Relaxed structures from a DFT study of a Ge dangling bond (backed by two Ge and one O) near the interface of Al2O3 on Ge(001)

They can include metastable forms and reference structures, such as a clean host or a free molecule. Learned potentials proposed many of the starting structures, and made any amorphous part.

A periodic cell (Al52Ge96H3O90, net moment 1 μB), relaxed in HSE06:
241
Lattice="11.3521 0 0 0 11.3521 0 0.9681 0.4424 29.8057" pbc="T T T"
O 8.531 8.736 0.076
Ge 4.869 10.509 0.349
Ge 2.035 1.974 0.55
Ge 4.373 4.237 0.497
Ge 7.39 1.381 0.616
Ge 10.588 4.905 0.737
Ge 1.076 6.568 0.807
Ge 7.453 7.454 0.82
Ge 9.878 9.702 0.863
Ge 3.308 0.323 1.928
Ge 5.946 2.916 1.903
Ge 0.273 3.054 1.929
Ge 3.057 5.741 1.971
Ge 5.784 8.778 1.963
Ge 8.733 0.068 2.136
Ge 8.829 5.864 2.101
Ge 0.22 8.476 2.097
Ge 1.724 10.129 3.243
Ge 4.453 7.241 3.349
Ge 10.243 1.555 3.365
Ge 7.321 4.398 3.354
Ge 4.618 1.602 3.512
Ge 1.735 4.313 3.477
Ge 7.309 10.002 3.51
Ge 10.166 7.226 3.634
Ge 0.319 0.14 4.778
Ge 8.779 2.975 4.777
Ge 5.919 5.837 4.783
Ge 3.069 8.685 4.767
Ge 5.97 0.128 4.903
Ge 3.141 2.954 4.917
Ge 0.299 5.752 4.884
Ge 8.747 8.658 4.966
Ge 1.685 7.25 6.248
Ge 4.506 10.055 6.244
Ge 1.706 1.522 6.285
Ge 7.4 1.565 6.275
Ge 4.544 4.427 6.271
Ge 10.196 4.358 6.257
Ge 7.326 7.2 6.298
Ge 10.227 10.11 6.26
Ge 8.82 0.159 7.699
Ge 0.263 2.956 7.677
Ge 5.961 2.988 7.676
Ge 3.116 5.839 7.675
Ge 8.789 5.787 7.676
Ge 0.257 8.651 7.674
Ge 5.92 8.655 7.681
Ge 3.123 11.458 7.691
Ge 4.545 1.546 9.103
Ge 10.223 1.565 9.13
Ge 1.689 4.398 9.089
Ge 7.394 4.377 9.102
Ge 4.521 7.245 9.104
Ge 10.192 7.22 9.112
Ge 1.688 10.056 9.085
Ge 7.369 10.072 9.094
Ge 5.993 0.162 10.542
Ge 3.077 2.937 10.51
Ge 8.791 2.966 10.54
Ge 5.976 5.827 10.465
Ge 11.635 5.814 10.54
Ge 3.083 8.644 10.502
Ge 8.77 8.645 10.532
Ge 11.662 11.493 10.5
Ge 4.55 4.393 11.818
Ge 4.499 10.079 11.874
Ge 10.219 10.113 11.883
Ge 1.675 1.522 12.006
Ge 7.424 1.561 12.018
Ge 10.241 4.346 11.954
Ge 7.338 7.21 11.959
Ge 1.684 7.271 11.976
Ge 5.925 3.046 13.308
Ge 3.163 5.775 13.254
Ge 8.819 5.778 13.329
Ge 5.857 8.666 13.304
Ge 11.614 8.77 13.356
Ge 3.133 11.435 13.392
Ge 8.943 11.514 13.415
Ge 11.541 2.862 13.46
Ge 1.79 4.312 14.641
Ge 7.346 10.092 14.599
Ge 4.64 1.5 14.723
Ge 10.181 7.311 14.687
Ge 7.442 4.323 14.78
Ge 4.465 7.202 14.754
Ge 1.643 10.153 14.92
Ge 10.119 1.618 15.155
Ge 11.764 5.894 15.835
Ge 6.446 0.502 15.973
Ge 6.255 6.06 15.996
Ge 8.544 8.579 16.032
Ge 3.096 2.792 16.106
Ge 2.779 8.358 16.159
Ge 7.927 2.478 16.379
Ge 0.573 0.437 16.565
O 7.451 7.249 16.67
O 1.502 7.063 16.821
H 11.044 5.217 17.017
O 1.764 1.907 17.083
O 6.377 3.137 17.38
O 9.096 9.495 17.379
H 5.937 11.512 17.361
O 3.6 9.114 17.464
O 3.577 3.541 17.645
O 5.785 5.844 17.722
O 8.706 2.331 18.053
O 11.716 10.986 18.074
O 6.483 9.153 18.208
Al 5.254 4.218 18.4
Al 6.606 7.349 18.547
Al 1.845 3.144 18.574
Al 0.992 6.751 18.587
Al 4.79 9.172 18.691
O 1.69 5.085 18.806
Al 7.053 2.401 18.977
O 11.414 3.058 18.98
Al 8.36 9.361 18.989
O 5.8 1.249 19.209
O 1.268 8.318 19.183
O 10.755 6.199 19.329
O 8.148 7.568 19.387
Al 11.705 9.774 19.377
Al 9.87 2.221 19.537
O 5.067 7.673 19.575
O 6.6 3.935 19.733
O 4.367 4.769 19.827
O 10.072 9.153 19.83
O 4.464 10.386 19.929
Al 11.205 4.573 20.03
O 7.724 10.646 20.051
O 2.495 3.006 20.226
Al 6.04 11.274 20.216
O 8.119 1.88 20.344
Al 2.711 4.92 20.328
Al 9.793 7.428 20.327
O 10.277 0.697 20.556
O 9.771 3.733 20.677
O 1.37 10.69 20.692
Al 5.624 4.42 21.135
O 2.959 6.569 21.079
Al 3.107 10.469 21.091
O 1.066 4.959 21.276
Al 4.531 7.488 21.262
Al 8.56 11.66 21.346
Al 8.41 3.112 21.604
Al 11.635 0.437 21.651
O 5.657 6.119 21.696
O 11.171 7.366 21.715
O 8.782 6.974 21.818
Al 2.736 2.386 21.875
Al 1.4 6.603 21.921
O 3.461 0.646 22.014
O 3.524 8.983 22.008
O 6.271 11.504 21.991
O 4.571 3.293 22.062
O 6.251 8.5 22.115
O 0.985 1.886 22.328
O 7.267 4.212 22.328
Al 7.079 6.968 22.282
O 8.824 1.666 22.571
O 8.511 10.33 22.669
Al 4.917 0.588 23.059
Al 10.047 7.097 23.053
Al 6.771 9.859 23.105
O 11.293 10.882 23.155
O 2.589 3.241 23.503
O 1.718 6.693 23.581
Al 4.311 3.447 23.81
Al 3.868 9.058 23.764
Al 9.776 10.239 23.95
O 5.125 10.367 23.868
O 7.399 6.429 23.95
Al 0.91 2.687 24.052
Al 7.119 4.577 24.09
O 10.394 5.785 24.232
O 10.022 8.453 24.172
O 4.843 1.816 24.31
Al 8.885 1.827 24.287
O 10.315 2.888 24.416
O 4.438 7.589 24.402
O 7.386 2.755 24.542
O 5.311 4.761 24.529
O 2.609 10.026 24.64
Al 1.062 10.911 24.564
Al 12.138 5.925 24.727
O 7.148 9.102 24.832
O 9.058 11.549 24.977
O 1.329 1.233 25.059
O 0.879 4.239 25.186
Al 9.952 4.39 25.382
Al 4.906 6.328 25.445
Al 7.649 7.452 25.371
O 11.246 10.055 25.59
O 8.172 4.696 25.655
Al 10.728 8.255 25.933
Al 5.203 1.456 26.05
O 12.039 6.992 26.135
O 6.607 11.715 26.158
Al 7.331 3.217 26.296
Al 6.439 9.964 26.263
O 9.056 7.628 26.4
Al 3.266 10.165 26.361
O 3.734 0.597 26.467
O 6.35 6.866 26.471
O 2.757 3.112 26.695
O 3.772 5.883 26.736
Al 8.426 11.648 26.704
Al 2.127 1.45 26.762
O 8.557 2.118 26.833
O 5.706 2.947 26.815
Al 0.909 3.846 26.965
O 10.451 4.052 27.045
O 2.783 8.525 26.963
O 4.9 9.62 26.959
O 1.711 10.98 27.229
Al 2.153 6.861 27.276
O 7.93 9.947 27.314
Al 11.284 10.555 27.437
O 11.934 2.17 27.488
Al 3.429 4.375 27.648
O 10.716 8.894 27.65
O 9.998 11.721 27.584
Al 10.141 2.262 27.747
O 1.757 5.116 27.875
Al 8.99 8.648 27.937
Al 6.405 6.813 28.279
Al 3.935 8.641 28.4
O 6.218 5.195 28.901
O 8.014 7.443 28.897
O 2.58 1.374 29.025
O 2.558 7.372 28.979
Al 2.166 11.045 28.99
O 5.278 7.807 29.059
H 10.969 5.051 29.175
O 11.812 10.736 29.304
O 9.517 2.573 29.38
O 3.928 3.784 29.392
O 3.416 9.991 29.407
O 7.187 0.703 29.649

A periodic cell (Al52Ge96H3O90, charge -1), relaxed in HSE06:
241
Lattice="11.3521 0 0 0 11.3521 0 0.9681 0.4424 29.8057" pbc="T T T"
O 8.522 8.724 0.078
Ge 4.375 4.226 0.494
Ge 7.453 1.418 0.591
Ge 2.085 1.931 0.564
Ge 10.588 4.894 0.765
Ge 1.075 6.558 0.827
Ge 7.403 7.479 0.852
Ge 9.865 9.697 0.872
Ge 3.455 0.22 1.801
Ge 5.954 2.897 1.899
Ge 0.293 3.027 1.92
Ge 5.703 8.884 1.874
Ge 3.074 5.744 1.977
Ge 8.723 0.066 2.147
Ge 8.816 5.876 2.099
Ge 0.234 8.486 2.097
Ge 1.772 10.159 3.195
Ge 7.32 4.393 3.347
Ge 4.5 7.27 3.316
Ge 10.251 1.545 3.363
Ge 4.586 1.568 3.474
Ge 1.742 4.305 3.468
Ge 7.281 9.972 3.484
Ge 10.169 7.232 3.626
Ge 3.078 8.684 4.736
Ge 0.34 0.128 4.757
Ge 8.782 2.968 4.768
Ge 5.92 5.839 4.771
Ge 5.971 0.129 4.878
Ge 3.155 2.946 4.9
Ge 0.305 5.752 4.87
Ge 8.747 8.669 4.952
Ge 10.201 4.357 6.244
Ge 1.696 7.254 6.228
Ge 4.509 10.054 6.224
Ge 10.237 10.109 6.246
Ge 1.713 1.52 6.27
Ge 7.398 1.557 6.26
Ge 4.549 4.425 6.258
Ge 7.334 7.2 6.285
Ge 8.826 0.158 7.686
Ge 0.268 2.953 7.665
Ge 5.966 2.986 7.665
Ge 3.12 5.839 7.661
Ge 8.794 5.786 7.666
Ge 0.265 8.648 7.66
Ge 5.923 8.654 7.667
Ge 3.129 11.455 7.679
Ge 4.549 1.544 9.093
Ge 10.226 1.564 9.12
Ge 1.693 4.398 9.079
Ge 7.399 4.375 9.092
Ge 4.524 7.245 9.093
Ge 10.199 7.219 9.102
Ge 1.693 10.054 9.075
Ge 7.374 10.071 9.083
Ge 5.998 0.16 10.535
Ge 3.082 2.937 10.502
Ge 8.796 2.965 10.534
Ge 5.98 5.826 10.456
Ge 11.639 5.812 10.534
Ge 3.088 8.644 10.495
Ge 8.774 8.645 10.523
Ge 11.666 11.492 10.491
Ge 4.554 4.393 11.812
Ge 10.244 4.346 11.95
Ge 4.502 10.078 11.87
Ge 10.222 10.113 11.877
Ge 1.677 1.522 11.999
Ge 7.428 1.561 12.013
Ge 7.342 7.21 11.952
Ge 1.688 7.271 11.97
Ge 3.167 5.775 13.249
Ge 5.929 3.047 13.305
Ge 8.82 5.778 13.326
Ge 5.861 8.666 13.3
Ge 11.616 8.77 13.352
Ge 3.135 11.436 13.388
Ge 8.946 11.513 13.412
Ge 11.544 2.861 13.458
Ge 1.793 4.313 14.639
Ge 7.347 10.094 14.597
Ge 4.641 1.502 14.721
Ge 10.181 7.312 14.686
Ge 7.446 4.321 14.783
Ge 4.468 7.201 14.752
Ge 1.646 10.154 14.918
Ge 10.121 1.616 15.154
Ge 11.765 5.895 15.833
Ge 6.444 0.502 15.973
Ge 6.256 6.059 15.998
Ge 8.544 8.581 16.032
Ge 3.098 2.794 16.108
Ge 2.782 8.358 16.159
Ge 7.933 2.473 16.381
Ge 0.575 0.434 16.567
O 7.448 7.252 16.674
O 1.501 7.064 16.825
H 11.049 5.214 17.015
O 1.765 1.908 17.09
O 6.379 3.137 17.387
O 9.091 9.497 17.383
H 5.934 11.508 17.36
O 3.596 9.109 17.472
O 3.579 3.542 17.649
O 5.784 5.846 17.726
O 8.707 2.326 18.062
O 11.718 10.984 18.079
O 6.479 9.155 18.215
Al 5.255 4.218 18.404
Al 6.603 7.351 18.549
Al 1.844 3.144 18.577
Al 0.989 6.749 18.587
Al 4.785 9.171 18.698
O 1.69 5.085 18.808
Al 7.053 2.401 18.983
O 11.413 3.056 18.987
Al 8.357 9.363 18.994
O 5.8 1.248 19.214
O 1.263 8.314 19.19
O 10.751 6.196 19.33
O 8.145 7.569 19.388
Al 11.703 9.773 19.383
Al 9.867 2.216 19.547
O 5.064 7.674 19.583
O 6.599 3.936 19.736
O 4.367 4.769 19.832
O 10.07 9.152 19.831
O 4.461 10.386 19.935
Al 11.201 4.571 20.035
O 7.723 10.644 20.059
O 2.495 3.007 20.23
Al 6.038 11.274 20.223
Al 2.71 4.922 20.333
Al 9.791 7.428 20.329
O 8.115 1.881 20.354
O 10.271 0.695 20.566
O 9.77 3.731 20.686
O 1.365 10.687 20.7
Al 5.625 4.419 21.142
O 2.957 6.57 21.085
Al 3.104 10.468 21.1
O 1.064 4.962 21.277
Al 4.53 7.491 21.274
Al 8.549 11.658 21.365
Al 8.411 3.109 21.618
Al 11.628 0.434 21.662
O 5.657 6.119 21.7
O 11.164 7.367 21.715
O 8.778 6.973 21.817
Al 2.735 2.384 21.877
Al 1.395 6.607 21.923
O 3.461 0.647 22.015
O 3.52 8.983 22.014
O 6.275 11.513 21.993
O 4.576 3.288 22.067
O 6.251 8.501 22.116
O 0.982 1.886 22.326
O 7.267 4.214 22.332
Al 7.077 6.968 22.287
O 8.817 1.664 22.585
O 8.508 10.331 22.687
Al 4.918 0.588 23.063
Al 10.04 7.099 23.057
Al 6.771 9.852 23.121
O 11.284 10.885 23.166
O 2.59 3.24 23.497
O 1.706 6.701 23.582
Al 4.31 3.443 23.818
Al 3.86 9.057 23.775
O 5.121 10.365 23.861
O 7.4 6.431 23.952
Al 9.771 10.244 23.984
Al 0.911 2.686 24.056
Al 7.112 4.579 24.096
O 10.386 5.779 24.224
O 10.008 8.449 24.178
O 4.838 1.811 24.316
Al 8.876 1.826 24.305
O 10.307 2.889 24.417
O 4.433 7.578 24.385
O 7.378 2.759 24.55
O 5.306 4.763 24.526
O 2.597 10.02 24.645
Al 1.054 10.912 24.579
Al 12.128 5.925 24.727
O 7.139 9.1 24.839
O 9.034 11.554 25
O 1.332 1.233 25.057
O 0.886 4.238 25.171
Al 9.938 4.391 25.379
Al 7.642 7.449 25.382
Al 4.895 6.329 25.451
O 11.215 10.06 25.585
O 8.162 4.702 25.657
Al 10.711 8.251 25.944
Al 5.188 1.453 26.063
O 12.019 6.985 26.136
O 6.592 11.715 26.181
Al 7.319 3.225 26.307
Al 6.431 9.959 26.277
O 9.045 7.624 26.414
Al 3.246 10.152 26.377
O 3.724 0.585 26.475
O 6.34 6.861 26.471
O 2.762 3.108 26.685
O 3.76 5.876 26.73
Al 8.404 11.665 26.748
Al 2.126 1.449 26.78
O 8.553 2.14 26.847
O 5.692 2.95 26.812
O 4.879 9.59 26.925
Al 0.909 3.845 26.951
O 10.455 4.066 27.031
O 2.753 8.51 26.963
O 1.687 10.978 27.222
Al 2.134 6.845 27.282
O 7.925 9.942 27.323
Al 11.263 10.562 27.449
O 11.93 2.174 27.467
O 9.989 11.739 27.589
Al 3.426 4.368 27.655
O 10.705 8.898 27.651
Al 10.147 2.281 27.754
O 1.75 5.106 27.864
Al 8.982 8.642 27.968
Al 6.395 6.808 28.286
Al 3.887 8.614 28.42
O 6.216 5.185 28.89
O 7.992 7.444 28.91
O 2.56 1.374 29.012
O 2.539 7.339 28.982
O 5.246 7.787 29.048
Al 2.131 11.047 28.995
H 10.993 5.072 29.187
O 11.776 10.752 29.302
O 9.615 2.634 29.403
O 3.928 3.781 29.383
O 3.329 9.948 29.404
O 7.35 0.795 29.479
Ge 5.933 10.976 29.701

A periodic cell (Al104Ge192H7O180, charge +1), relaxed in HSE06:
483
Lattice="11.3521 11.3521 0 -11.3521 11.3521 0 0.9681 0.4424 29.8057" pbc="T T T"
O 8.487 8.732 0.036
O -2.776 8.743 0.084
Ge -6.358 10.582 0.409
Ge 7.051 12.58 0.481
Ge -9.324 13.311 0.53
Ge -6.976 15.569 0.502
Ge 4.323 15.642 0.513
Ge 4.431 10.451 0.603
Ge 1.954 13.406 0.58
Ge -0.764 4.925 0.713
Ge -3.882 12.781 0.66
Ge -0.828 16.294 0.72
Ge 1.093 6.591 0.814
Ge -3.879 7.472 0.816
Ge 7.416 7.451 0.775
Ge 1.031 17.943 0.795
Ge -1.529 21.063 0.833
Ge -1.418 9.694 0.872
Ge 0.237 3.041 1.897
Ge 5.67 8.705 1.911
Ge -8.034 11.656 1.89
Ge 5.846 14.24 1.875
Ge -5.386 14.28 1.924
Ge 3.03 5.698 1.984
Ge -5.533 8.817 1.956
Ge 8.583 11.422 2.014
Ge 0.202 14.473 1.955
Ge 3.017 17.153 1.976
Ge -2.545 5.836 2.087
Ge -2.565 11.424 2.147
Ge 3.066 11.764 2.117
Ge -2.568 17.242 2.11
Ge 0.193 19.862 2.069
Ge 0.196 8.444 2.162
Ge -9.641 10.14 3.213
Ge -1.217 1.545 3.277
Ge -4.078 4.363 3.308
Ge -6.915 7.295 3.324
Ge 4.388 7.211 3.367
Ge 7.196 10.014 3.44
Ge 1.614 10.112 3.365
Ge -1.116 12.925 3.398
Ge -4.059 15.775 3.373
Ge 1.685 4.283 3.472
Ge -4.028 10.024 3.51
Ge -6.752 12.948 3.49
Ge 1.703 15.715 3.478
Ge 4.562 12.986 3.558
Ge -1.219 18.619 3.616
Ge -1.235 7.187 3.657
Ge -5.464 5.843 4.743
Ge -11.098 11.501 4.712
Ge -2.62 2.966 4.752
Ge 5.884 5.843 4.805
Ge -8.309 8.708 4.763
Ge 3.034 8.671 4.807
Ge -2.599 14.347 4.791
Ge 0.269 5.729 4.896
Ge 8.666 8.684 4.915
Ge -5.392 11.493 4.899
Ge 0.254 11.514 4.863
Ge 5.915 11.478 4.908
Ge -8.237 14.292 4.901
Ge 3.08 14.345 4.94
Ge 0.255 17.139 4.885
Ge -2.635 8.658 4.974
Ge -1.199 4.339 6.248
Ge -6.867 10.07 6.233
Ge 10.171 10.12 6.212
Ge -9.7 12.87 6.246
Ge 1.657 18.623 6.238
Ge 4.503 4.418 6.267
Ge -4.062 7.193 6.285
Ge 1.644 7.232 6.265
Ge 7.291 7.223 6.294
Ge -1.181 10.103 6.297
Ge 4.468 10.056 6.262
Ge -3.977 12.928 6.278
Ge 1.678 12.894 6.317
Ge 7.365 12.914 6.259
Ge -1.183 15.732 6.261
Ge 4.516 15.805 6.261
Ge 0.211 20.022 7.65
Ge 0.231 2.951 7.67
Ge -2.596 5.782 7.669
Ge 3.087 5.829 7.686
Ge 0.225 8.648 7.69
Ge -5.465 8.655 7.675
Ge 5.891 8.662 7.697
Ge -8.271 11.466 7.672
Ge -2.578 11.518 7.723
Ge 3.095 11.467 7.712
Ge 8.79 11.516 7.69
Ge -5.423 14.345 7.681
Ge 0.229 14.331 7.695
Ge 5.929 14.348 7.666
Ge -2.596 17.157 7.676
Ge 3.087 17.208 7.674
Ge 1.655 4.392 9.087
Ge -1.194 7.215 9.111
Ge 4.49 7.244 9.109
Ge -4.023 10.072 9.098
Ge 1.656 10.057 9.095
Ge 7.346 10.081 9.093
Ge -6.848 12.901 9.092
Ge -1.159 12.925 9.136
Ge 4.524 12.909 9.105
Ge 10.195 12.916 9.125
Ge -3.989 15.739 9.1
Ge 7.364 15.728 9.098
Ge 1.667 15.766 9.092
Ge -1.186 18.588 9.103
Ge 4.49 18.607 9.106
Ge 1.648 21.416 9.07
Ge 3.051 2.941 10.515
Ge 0.258 5.815 10.543
Ge 5.948 5.83 10.474
Ge -2.613 8.647 10.534
Ge 3.055 8.645 10.512
Ge 8.745 8.655 10.536
Ge -5.402 11.515 10.542
Ge 0.28 11.5 10.51
Ge 5.97 11.521 10.548
Ge 11.633 11.498 10.505
Ge -2.59 14.328 10.546
Ge 3.058 14.302 10.515
Ge 8.767 14.32 10.542
Ge 0.261 17.183 10.54
Ge 5.948 17.182 10.465
Ge 3.046 20.006 10.5
Ge 4.526 4.392 11.821
Ge 4.531 15.749 11.824
Ge -6.888 10.083 11.876
Ge -1.164 10.114 11.883
Ge 4.476 10.082 11.875
Ge 10.192 10.118 11.888
Ge -1.127 15.708 11.945
Ge 1.652 1.526 12.007
Ge -1.13 4.349 11.951
Ge -4.04 7.215 11.959
Ge 7.315 7.219 11.96
Ge 1.658 7.268 11.982
Ge -3.959 12.91 12.012
Ge 1.658 12.881 12.005
Ge 7.405 12.913 12.021
Ge 1.66 18.629 11.982
Ge -2.549 5.785 13.327
Ge 3.144 5.771 13.262
Ge -5.525 8.668 13.305
Ge 5.831 8.668 13.311
Ge -5.446 14.401 13.313
Ge 5.913 14.406 13.315
Ge -2.546 17.138 13.324
Ge 3.146 17.13 13.259
Ge 0.236 8.778 13.36
Ge -8.247 11.435 13.402
Ge 3.112 11.437 13.399
Ge -2.441 11.509 13.42
Ge 8.916 11.511 13.429
Ge 0.238 20.133 13.363
Ge 0.175 2.878 13.467
Ge 0.178 14.234 13.461
Ge -4.04 10.093 14.604
Ge 7.313 10.095 14.609
Ge 1.775 15.671 14.65
Ge 1.771 4.318 14.656
Ge -1.195 7.318 14.687
Ge -6.73 12.852 14.72
Ge 4.629 12.853 14.719
Ge -1.193 18.669 14.685
Ge 4.453 7.195 14.758
Ge -3.907 15.67 14.775
Ge 7.446 15.672 14.784
Ge 4.454 18.552 14.758
Ge 1.624 10.15 14.922
Ge 1.622 21.504 14.928
Ge -1.247 12.978 15.141
Ge 10.103 12.981 15.152
Ge 0.389 5.903 15.841
Ge 0.393 17.254 15.834
Ge 6.252 6.05 15.995
Ge -5.1 6.057 15.996
Ge -2.826 8.586 16.038
Ge 8.527 8.584 16.033
Ge -4.936 11.848 15.983
Ge 6.419 11.851 15.99
Ge -8.267 14.146 16.113
Ge 3.09 14.148 16.108
Ge 2.767 8.355 16.161
Ge 2.771 19.711 16.164
Ge -3.438 13.819 16.391
Ge 7.911 13.823 16.404
Ge 0.562 0.443 16.576
Ge 0.564 11.795 16.573
O -3.908 7.248 16.677
O 7.443 7.244 16.671
O 1.486 7.065 16.825
O 1.49 18.417 16.82
H -0.33 5.226 17.025
H -0.323 16.575 17.017
O 1.756 1.91 17.096
O 1.761 13.26 17.09
O -2.255 9.49 17.383
O 9.101 9.49 17.375
H -5.466 11.481 17.355
H 5.876 11.487 17.358
O -4.965 14.484 17.383
O 6.385 14.486 17.381
O -7.756 9.11 17.468
O 3.593 9.109 17.464
O 3.582 3.536 17.649
O 3.581 14.89 17.646
O 5.787 5.833 17.721
O 5.776 17.197 17.718
O 0.356 10.999 18.085
O -2.642 13.668 18.059
O 8.707 13.677 18.073
O 0.354 22.344 18.082
O -4.865 9.153 18.213
O 6.487 9.153 18.2
Al -6.096 15.563 18.402
Al 5.254 15.572 18.401
Al -4.744 7.345 18.548
Al 6.613 7.347 18.535
Al 1.843 3.146 18.583
Al 0.993 6.752 18.594
Al 1.85 14.494 18.578
Al 0.991 18.099 18.585
Al -6.561 9.17 18.691
Al 4.794 9.168 18.68
O 1.697 5.088 18.81
O 1.692 16.434 18.805
O 0.061 3.068 18.987
Al -2.994 9.358 18.993
Al 8.366 9.365 18.986
Al -4.294 13.745 18.986
Al 7.061 13.767 19.001
O 0.067 14.406 18.985
O 1.269 8.322 19.183
O -5.549 12.598 19.213
O 5.796 12.63 19.231
O 1.268 19.666 19.182
O -0.592 6.2 19.347
O -0.598 17.545 19.325
O -3.204 7.566 19.397
Al 0.354 9.777 19.379
O -3.203 18.923 19.386
Al 0.355 21.124 19.377
Al -1.475 13.569 19.538
O -6.282 7.672 19.575
O 5.074 7.667 19.562
Al 9.873 13.582 19.552
O -4.749 15.279 19.736
O 6.606 15.314 19.715
O 4.371 4.758 19.83
O -1.278 9.157 19.835
O 4.371 16.123 19.831
O -1.278 20.504 19.828
O -6.885 10.383 19.931
O 4.474 10.386 19.917
Al -0.142 4.575 20.05
O 7.732 10.666 20.026
Al -0.144 15.923 20.031
O -3.625 10.644 20.053
O 2.492 3.006 20.234
Al -5.311 11.27 20.219
Al 6.047 11.28 20.202
O 2.504 14.357 20.229
Al 2.716 4.921 20.33
Al -1.551 7.434 20.334
Al 2.715 16.274 20.327
Al -1.558 18.777 20.317
O -3.227 13.227 20.351
O 8.12 13.251 20.375
O -1.065 12.046 20.558
O 10.283 12.057 20.559
O -1.562 3.728 20.709
O 1.38 10.69 20.695
O -1.576 15.08 20.683
O 1.378 22.044 20.683
O 2.971 6.571 21.076
Al -8.241 10.469 21.093
Al 3.121 10.468 21.082
Al -5.73 15.753 21.137
Al 5.643 15.783 21.129
O 2.963 17.926 21.072
Al 4.549 7.479 21.248
O 1.078 4.964 21.288
Al -2.785 11.658 21.339
Al 8.567 11.668 21.344
O 1.072 16.311 21.276
Al 4.533 18.843 21.262
Al 0.296 11.791 21.649
Al 11.648 11.791 21.645
Al -2.932 14.454 21.611
O 5.66 6.099 21.694
O -0.157 7.381 21.727
Al 8.443 14.455 21.655
O 5.662 17.48 21.702
O -0.177 18.713 21.701
O -2.551 7 21.835
O -2.563 18.3 21.811
Al 2.736 2.388 21.884
Al 1.419 6.606 21.929
Al 2.766 13.734 21.871
Al 1.406 17.96 21.909
O -7.822 8.985 22.014
O 3.542 8.981 21.997
O -5.079 11.505 21.994
O 6.288 11.479 21.984
O -7.889 11.998 22.022
O 3.485 11.992 22.013
O -5.095 8.507 22.115
O 6.249 8.47 22.099
O -6.792 14.637 22.07
O 4.604 14.641 22.06
O 0.995 1.881 22.339
Al 7.086 6.939 22.273
Al -4.262 6.977 22.277
O 1.01 13.23 22.333
O -4.092 15.532 22.34
O 7.295 15.603 22.302
O 8.529 10.287 22.605
O -2.509 13.006 22.574
O 8.839 12.997 22.607
O -2.841 10.333 22.666
Al -1.291 18.419 23.038
Al -1.28 7.122 23.062
Al 6.792 9.841 23.06
Al -4.581 9.863 23.106
Al -6.431 11.94 23.063
Al 4.942 11.931 23.058
O -0.026 22.213 23.138
O -0.052 10.887 23.161
O 2.583 3.246 23.525
O 2.62 14.586 23.499
O 1.757 6.691 23.588
O 1.722 18.046 23.569
Al 3.895 9.048 23.743
Al -7.477 9.063 23.77
Al -7.044 14.791 23.818
Al 4.343 14.796 23.806
Al -1.58 10.246 23.925
Al 9.797 10.199 23.869
O -6.216 10.37 23.877
O 5.157 10.354 23.869
O -3.942 17.743 23.94
O -3.947 6.448 23.952
Al 0.941 14.033 24.045
Al 0.904 2.689 24.062
Al -4.227 15.897 24.101
Al 7.135 15.952 24.065
O -1.303 19.782 24.148
O -0.924 5.822 24.248
O -1.292 8.484 24.182
O -0.945 17.109 24.222
O -6.499 13.167 24.318
Al -2.438 13.16 24.287
O 4.867 13.16 24.308
Al 8.905 13.185 24.344
O -1.003 2.912 24.382
O 4.445 7.59 24.42
O -1.011 14.221 24.423
O 4.44 18.948 24.415
O 7.375 14.143 24.471
O -6.04 16.099 24.541
O 5.325 16.119 24.538
O -8.729 10.04 24.644
O 2.643 10.035 24.617
Al 1.086 10.911 24.551
O -3.937 14.078 24.56
Al 1.072 22.269 24.565
Al 0.819 5.947 24.746
Al 0.801 17.26 24.711
O -4.188 9.11 24.838
O 7.182 9.062 24.778
O 9.097 11.482 24.899
O -2.25 11.536 24.998
O 1.316 1.24 25.088
O 1.373 12.579 25.062
O 0.865 4.265 25.234
O 0.91 15.577 25.179
Al 7.677 7.421 25.346
Al -1.352 4.402 25.373
Al 4.917 6.316 25.443
Al -3.688 7.458 25.379
Al -1.389 15.724 25.379
Al 4.917 17.685 25.451
O -3.139 4.705 25.626
O -0.011 10.053 25.634
O -0.07 21.38 25.588
O -3.167 16.024 25.666
Al -0.59 8.278 25.939
Al -0.597 19.596 25.907
Al 5.273 12.803 26.036
O 0.735 7.03 26.148
O 6.661 11.686 26.095
Al -6.132 12.799 26.058
O 0.701 18.329 26.116
Al 6.484 9.937 26.188
O -4.718 11.716 26.167
Al 7.388 14.57 26.228
Al -4.902 9.969 26.267
Al 3.318 10.192 26.309
Al -3.991 14.533 26.313
O -2.268 7.642 26.398
Al -8.084 10.174 26.366
O -2.267 18.946 26.371
O 6.371 6.85 26.454
O -4.989 6.875 26.481
O -7.617 11.966 26.481
O 3.796 11.957 26.465
O 8.683 13.424 26.508
Al 8.475 11.579 26.593
O 2.722 3.136 26.749
Al -2.88 11.631 26.731
Al 2.179 12.814 26.742
O 2.805 14.473 26.703
O 3.775 17.248 26.742
O 3.787 5.918 26.768
Al -9.231 12.809 26.8
O -5.623 14.287 26.823
O 5.817 14.251 26.837
O 4.951 9.603 26.899
O -2.761 13.445 26.875
Al 0.899 3.865 27.015
O 2.822 8.583 26.988
O -6.453 9.626 26.953
Al 0.925 15.191 26.953
O -0.878 15.38 27.038
O 2.771 19.889 26.976
O -0.92 4.049 27.067
O -9.644 10.982 27.236
Al 2.172 6.911 27.308
O -3.401 9.949 27.326
O 7.958 9.907 27.255
O 1.81 10.989 27.268
Al 2.152 18.218 27.259
Al -0.064 21.885 27.415
O 0.553 2.178 27.533
Al 0.019 10.539 27.463
O 9.987 11.692 27.546
O 0.635 13.514 27.494
O -1.286 11.698 27.625
O -0.619 20.22 27.64
Al 3.424 4.404 27.672
O -0.606 8.894 27.668
Al 10.098 13.581 27.676
Al 3.412 15.759 27.668
Al -1.164 13.599 27.763
O 1.763 5.169 27.916
Al 9.008 8.614 27.901
Al -2.337 8.652 27.934
O 1.744 16.47 27.867
Al -4.957 6.84 28.289
Al 6.441 6.777 28.251
Al 4.076 8.659 28.311
Al 3.892 19.988 28.437
O -3.335 7.468 28.898
H -5.825 10.557 28.853
O -5.159 16.534 28.892
O 6.179 16.579 28.919
O -3.307 18.745 28.859
O 2.598 7.512 29.01
O 5.364 7.829 29.041
Al -9.227 11.031 29.001
Al 2.32 11.066 28.999
O -8.781 12.711 29.006
O 2.559 18.682 28.972
O -6.083 7.835 29.07
O 2.646 12.748 29.067
O 9.066 13.782 29.137
H -0.411 5.065 29.16
H -0.427 16.411 29.157
O 0.639 10.638 29.347
O 0.407 22.114 29.288
O 3.928 3.777 29.393
O 3.849 10.197 29.356
O -1.756 13.943 29.404
O 3.89 15.172 29.416
O -8.054 9.929 29.469
O 6.68 11.903 29.641
O -4.068 12.12 29.68
